Relaxed structures: RbNaZnS2

Films of RbNaZnS2 were cut with (001) or (100) faces. Each has the bulk's composition, and bare surfaces. Indices refer to the conventional cell of the ordered crystal (C2/c). The in-plane lattice was held at the bulk's, and all atoms relaxed.

The (001) surface of RbNaZnS2 (C2/c), 10.6 Å film, relaxed in HSE06:
20
Lattice="7.1487 -0.0099 0 -2.4658 6.7099 0 0 0 22.2394" pbc="T T F"
S 4.285 3.145 6.558
Rb 5.711 0.013 6.797
Na -0.441 4.139 7.041
Zn 2.602 2.202 7.586
S 1.79 0.067 7.801
S 1.214 3.305 9.125
Zn 0.846 1.046 9.793
Rb 4.626 4.03 9.804
Na 1.04 5.969 9.8
S 5.797 0.527 10.431
S 1.873 0.208 11.809
Na 4.163 1.476 12.44
Rb 0.578 3.415 12.436
Zn 4.358 6.399 12.447
S 3.99 4.141 13.115
S 5.879 0.669 14.439
Zn 2.601 5.244 14.653
Na 5.645 3.306 15.198
Rb 1.958 0.723 15.442
S 0.919 4.3 15.681

The (001) surface of RbNaZnS2 (C2/c), 10.6 Å film, relaxed in PBEsol:
20
Lattice="7.0722 0 0 -2.4302 6.6416 0 0 0 22.2394" pbc="T T F"
S 4.273 3.146 6.622
Rb 5.666 0.049 6.917
Na -0.346 4.07 7.062
Zn 2.634 2.178 7.662
S 1.804 0.063 7.839
S 1.256 3.263 9.187
Zn 0.88 1.027 9.819
Rb 4.64 4.047 9.812
Na 1.064 5.894 9.846
S 5.748 0.577 10.415
S 1.84 0.162 11.824
Na 4.094 1.486 12.394
Rb 0.518 3.333 12.428
Zn 4.278 6.354 12.421
S 3.903 4.117 13.052
S 5.784 0.676 14.4
Zn 2.525 5.203 14.578
Na 5.504 3.311 15.178
Rb 1.923 0.69 15.322
S 0.886 4.234 15.617

The (001) surface of RbNaZnS2 (C2/c), 10.6 Å film, relaxed in r2SCAN:
20
Lattice="7.1168 -0.0451 0 -2.4879 6.6679 0 0 0 22.2394" pbc="T T F"
S 4.275 3.084 6.572
Rb 3.18 6.597 6.86
Na -0.396 4.066 7.029
Zn 2.62 2.147 7.622
S 1.801 0.026 7.829
S 1.248 3.269 9.145
Zn 0.868 1.026 9.805
Rb 4.655 4.006 9.803
Na 1.023 5.903 9.83
S 5.777 0.54 10.425
S 1.855 0.152 11.814
Na 4.12 1.456 12.409
Rb 0.489 3.353 12.437
Zn 4.275 6.333 12.435
S 3.896 4.091 13.094
S 5.83 0.666 14.41
Zn 2.524 5.212 14.618
Na 5.539 3.293 15.211
Rb 1.964 0.763 15.38
S 0.869 4.275 15.668

The (100) surface of RbNaZnS2 (C2/c), 10.1 Å film, relaxed in HSE06:
30
Lattice="6.471 0 0 0 11.7301 0 0 0 22.1739" pbc="T T F"
S 0.806 1.342 6.572
S 4.041 10.388 6.572
Zn 5.586 0.132 7.545
Zn 2.35 11.598 7.545
Na 2.421 2.877 7.838
Na 5.657 8.853 7.838
Rb 5.696 3.955 7.974
Rb 2.46 7.776 7.974
S 4.129 1.304 9.008
S 0.893 10.426 9.008
S 1.919 4.733 9.745
S 5.154 6.997 9.745
Rb 0.272 1.167 11.087
Na 3.507 2.855 11.087
Zn 0.272 5.781 11.087
Zn 3.507 5.949 11.087
Na 0.272 8.875 11.087
Rb 3.507 10.563 11.087
S 5.096 4.733 12.429
S 1.861 6.997 12.429
S 2.886 1.304 13.166
S 6.122 10.426 13.166
Rb 1.319 3.955 14.2
Rb 4.555 7.776 14.2
Na 4.594 2.877 14.336
Na 1.358 8.853 14.336
Zn 1.429 0.132 14.629
Zn 4.665 11.598 14.629
S 6.209 1.342 15.601
S 2.974 10.388 15.601

The (100) surface of RbNaZnS2 (C2/c), 10.1 Å film, relaxed in PBEsol:
30
Lattice="6.4197 0 0 0 11.5934 0 0 0 22.1739" pbc="T T F"
S 0.78 1.324 6.65
S 3.99 10.269 6.65
Zn 5.558 0.088 7.645
Zn 2.348 11.505 7.645
Na 2.45 2.893 7.779
Na 5.66 8.7 7.779
Rb 5.673 3.886 8.08
Rb 2.463 7.708 8.08
S 4.063 1.27 9.037
S 0.853 10.323 9.037
S 1.906 4.688 9.752
S 5.116 6.905 9.752
Rb 0.27 1.168 11.087
Na 3.48 2.833 11.087
Zn 0.27 5.717 11.087
Zn 3.48 5.877 11.087
Na 0.27 8.761 11.087
Rb 3.48 10.426 11.087
S 5.053 4.688 12.422
S 1.844 6.905 12.422
S 2.897 1.27 13.137
S 6.106 10.323 13.137
Rb 1.287 3.886 14.094
Rb 4.496 7.708 14.094
Na 4.509 2.893 14.394
Na 1.299 8.7 14.394
Zn 1.401 0.088 14.529
Zn 4.611 11.505 14.529
S 6.179 1.324 15.524
S 2.969 10.269 15.524

The (100) surface of RbNaZnS2 (C2/c), 10.1 Å film, relaxed in r2SCAN:
30
Lattice="6.4235 0 0 0 11.7181 0 0 0 22.1739" pbc="T T F"
S 0.735 1.342 6.617
S 3.947 10.376 6.617
Zn 5.501 0.107 7.601
Zn 2.289 11.611 7.601
Na 2.395 2.896 7.79
Na 5.607 8.822 7.79
Rb 5.61 3.958 8.032
Rb 2.398 7.76 8.032
S 4.03 1.289 9.025
S 0.818 10.429 9.025
S 1.901 4.718 9.754
S 5.113 7 9.754
Rb 0.27 1.205 11.087
Na 3.482 2.853 11.087
Zn 0.27 5.785 11.087
Zn 3.482 5.933 11.087
Na 0.27 8.865 11.087
Rb 3.482 10.513 11.087
S 5.062 4.718 12.42
S 1.85 7 12.42
S 2.934 1.289 13.149
S 6.146 10.429 13.149
Rb 1.354 3.958 14.142
Rb 4.565 7.76 14.142
Na 4.568 2.896 14.384
Na 1.357 8.822 14.384
Zn 1.463 0.107 14.573
Zn 4.675 11.611 14.573
S 6.228 1.342 15.557
S 3.016 10.376 15.557
